Relaxed crystal structures

Tl2SiSe3 (P-1), relaxed in r2SCAN+rVV10:
{"group": "P-1", "cell": {"a": 6.878, "b": 7.559, "c": 8.693, "alpha": 69.55, "beta": 68.52, "gamma": 55.98}, "sites": [["Tl", "2i", 0.0755, 0.1784, 0.1048], ["Tl", "2i", 0.329, 0.5597, 0.3314], ["Si", "2i", 0.3856, 0.0463, 0.6814], ["Se", "2i", 0.1306, 0.3854, 0.73], ["Se", "2i", 0.2624, 0.9734, 0.5054], ["Se", "2i", 0.4557, 0.785, 0.91]]}

Ag2SiSe3 (C2/m), relaxed in r2SCAN+rVV10:
{"group": "C2/m", "cell": {"a": 7.2, "b": 11.844, "c": 6.787, "beta": 87.24}, "sites": [["Ag", "8j", 0.3268, 0.1499, 0.3965], ["Si", "4i", 0.1911, 0, 0.8595], ["Se", "4i", 0.1264, 0, 0.2059], ["Se", "8j", 0.3318, 0.1633, 0.7854]]}

In2SiSe3 (P-1), relaxed in r2SCAN+rVV10:
{"group": "P-1", "cell": {"a": 6.915, "b": 7.043, "c": 8.845, "alpha": 68.15, "beta": 71.81, "gamma": 56.75}, "sites": [["In", "2i", 0.1147, 0.1223, 0.0645], ["In", "2i", 0.2645, 0.5968, 0.3254], ["Si", "2i", 0.4228, 0.044, 0.6709], ["Se", "2i", 0.153, 0.3978, 0.7184], ["Se", "2i", 0.2808, 0.9302, 0.534], ["Se", "2i", 0.553, 0.7632, 0.8999]]}

Cu2SiSe3 (Cc), relaxed in r2SCAN+rVV10:
{"group": "Cc", "cell": {"a": 11.553, "b": 6.651, "c": 7.424, "beta": 120.84}, "sites": [["Si", "4a", 0.993, 0.0829, 0.978], ["Cu", "4a", 0.3443, 0.0896, 0.0148], ["Cu", "4a", 0.6757, 0.0781, -0.0178], ["Se", "4a", 0.1262, 0.0775, 0.3591], ["Se", "4a", 0.467, 0.089, 0.3851], ["Se", "4a", 0.7992, 0.0897, 0.3548]]}

Cu2SiSe3 (C2), relaxed in r2SCAN+rVV10:
{"group": "C2", "cell": {"a": 12.296, "b": 5.453, "c": 7.732, "beta": 109.09}, "sites": [["Cu", "2a", 0, 0.7801, 0], ["Cu", "2b", 0, 0.75, 0.5], ["Cu", "4c", 0.1638, 0.2605, 0.3297], ["Si", "4c", 0.8354, 0.2638, 0.173], ["Se", "4c", 0.6665, 0.0183, 0.0807], ["Se", "4c", 0.8279, 0.5023, 0.409], ["Se", "4c", 0.9935, 0.0228, 0.2494]]}

Ag2SiSe3 (P-1), relaxed in r2SCAN+rVV10:
{"group": "P-1", "cell": {"a": 6.774, "b": 6.96, "c": 6.769, "alpha": 93.28, "beta": 97.32, "gamma": 58.71}, "sites": [["Ag", "2i", -0.0406, 0.2344, 0.0847], ["Ag", "2i", 0.2808, 0.54, 0.5638], ["Si", "2i", 0.3432, 0.0227, 0.6642], ["Se", "2i", 0.0334, 0.3495, 0.7481], ["Se", "2i", 0.3338, 0.9347, 0.3261], ["Se", "2i", 0.4367, 0.7203, 0.8442]]}

Cu2SiSe3 (P-1), relaxed in r2SCAN:
{"group": "P-1", "cell": {"a": 6.605, "b": 6.887, "c": 6.551, "alpha": 90.08, "beta": 94.65, "gamma": 64.73}, "sites": [["Cu", "2i", 1.0059, 0.1968, 0.0877], ["Cu", "2i", 0.1303, 0.5677, 0.604], ["Si", "2i", 0.3303, -0.0104, 0.6474], ["Se", "2i", 0.0397, 0.2923, 0.7414], ["Se", "2i", 0.3385, 0.965, 0.2927], ["Se", "2i", 0.3631, 0.687, 0.8055]]}

Ag2SiSe3 (P1), relaxed in r2SCAN+rVV10:
{"group": "P1", "cell": {"a": 6.79, "b": 6.976, "c": 6.761, "alpha": 93.38, "beta": 97.13, "gamma": 58.65}, "sites": [["Ag", "1a", 0.9394, 0.2344, 0.0847], ["Ag", "1a", 0.0206, 0.7684, 0.9102], ["Ag", "1a", 0.2385, 0.5158, 0.5615], ["Ag", "1a", 0.6796, 0.4305, 0.4401], ["Si", "1a", 0.3285, -0.009, 0.6417], ["Si", "1a", 0.6417, 0.947, 0.3141], ["Se", "1a", 0.0208, 0.3162, 0.7289], ["Se", "1a", 0.9548, 0.6227, 0.2302], ["Se", "1a", 0.3193, 0.9051, 0.3031], ["Se", "1a", 0.6501, 0.034, 0.6531], ["Se", "1a", 0.4235, 0.6874, 0.8198], ["Se", "1a", 0.5517, 0.2494, 0.1369]]}
